Relaxed crystal structures

VNiPt2 (I4/mmm), relaxed in r2SCAN:
{"group": "I4/mmm", "cell": {"a": 3.806, "c": 7.453}, "sites": [["V", "2a", 0, 0, 0], ["Ni", "2b", 0, 0, 0.5], ["Pt", "4d", 0, 0.5, 0.25]]}

W2NiPt3 (Pmm2), relaxed in r2SCAN:
{"group": "Pmm2", "cell": {"a": 2.748, "b": 3.881, "c": 8.158}, "sites": [["W", "1a", 0, 0, 0], ["Pt", "1d", 0.5, 0.5, 0.1702], ["Ni", "1a", 0, 0, 0.3268], ["W", "1d", 0.5, 0.5, 0.4865], ["Pt", "1a", 0, 0, 0.6463], ["Pt", "1d", 0.5, 0.5, 0.8337]]}

Ta2NiPt3 (Pmm2), relaxed in r2SCAN:
{"group": "Pmm2", "cell": {"a": 2.833, "b": 3.811, "c": 8.413}, "sites": [["Ta", "1a", 0, 0, 0], ["Pt", "1d", 0.5, 0.5, 0.1719], ["Ni", "1a", 0, 0, 0.3262], ["Ta", "1d", 0.5, 0.5, 0.4851], ["Pt", "1a", 0, 0, 0.6462], ["Pt", "1d", 0.5, 0.5, 0.8335]]}

W2NiPt3 (C2/m), relaxed in r2SCAN:
{"group": "C2/m", "cell": {"a": 8.827, "b": 3.712, "c": 5.72, "beta": 110.56}, "sites": [["Ni", "2a", 0, 0, 0], ["W", "4i", 0.3301, 0, 0.1628], ["Pt", "4i", 0.6605, 0, 0.3137], ["Pt", "2c", 0, 0, 0.5]]}

W2NiPt3 (Pmmn), relaxed in r2SCAN:
{"group": "Pmmn", "origin": 2, "cell": {"a": 2.745, "b": 3.898, "c": 16.261}, "sites": [["Ni", "2a", 0.25, 0.25, 0.0347], ["W", "2a", 0.25, 0.25, 0.8864], ["Pt", "2a", 0.25, 0.25, 0.1946], ["Pt", "2a", 0.25, 0.25, 0.7125], ["W", "2a", 0.25, 0.25, 0.3713], ["Pt", "2a", 0.25, 0.25, 0.545]]}

Mo2NiPt3 (Pmmn), relaxed in r2SCAN:
{"group": "Pmmn", "origin": 2, "cell": {"a": 2.734, "b": 3.897, "c": 16.258}, "sites": [["Ni", "2a", 0.25, 0.25, 0.0343], ["Mo", "2a", 0.25, 0.25, 0.8865], ["Pt", "2a", 0.25, 0.25, 0.1943], ["Pt", "2a", 0.25, 0.25, 0.7128], ["Mo", "2a", 0.25, 0.25, 0.3713], ["Pt", "2a", 0.25, 0.25, 0.5449]]}

W2NiPt3 (Cm), relaxed in r2SCAN:
{"group": "Cm", "cell": {"a": 8.617, "b": 3.882, "c": 5.49, "beta": 108.68}, "sites": [["W", "2a", 0, 0, 0], ["Ni", "2a", 0.3398, 0, 0.1621], ["Pt", "2a", 0.6642, 0, 0.3195], ["W", "2a", 1.0002, 0, 0.4828], ["Pt", "2a", 0.34, 0, 0.6597], ["Pt", "2a", 0.6716, 0, 0.8336]]}

W2NiPt3 (Pm), relaxed in r2SCAN:
{"group": "Pm", "cell": {"a": 4.779, "b": 4.453, "c": 4.732, "beta": 120.09}, "sites": [["W", "1a", 0, 0, 0], ["Ni", "1a", 0.3383, 0, 0.6742], ["Pt", "1a", 0.6664, 0, 0.3303], ["W", "1b", 0.3585, 0.5, -0.0035], ["Pt", "1b", 0.6831, 0.5, 0.6766], ["Pt", "1b", 0.0295, 0.5, 0.3449]]}

W2NiPt3 (P21/m), relaxed in r2SCAN:
{"group": "P2_1/m", "cell": {"a": 5.49, "b": 3.886, "c": 8.157, "beta": 89.28}, "sites": [["Ni", "2e", 0.1216, 0.25, 0.0806], ["Pt", "2e", 0.6409, 0.25, 0.0766], ["W", "2e", 0.1128, 0.25, 0.7605], ["W", "2e", 0.6286, 0.25, 0.7547], ["Pt", "2e", 0.127, 0.25, 0.4045], ["Pt", "2e", 0.6271, 0.25, 0.4086]]}
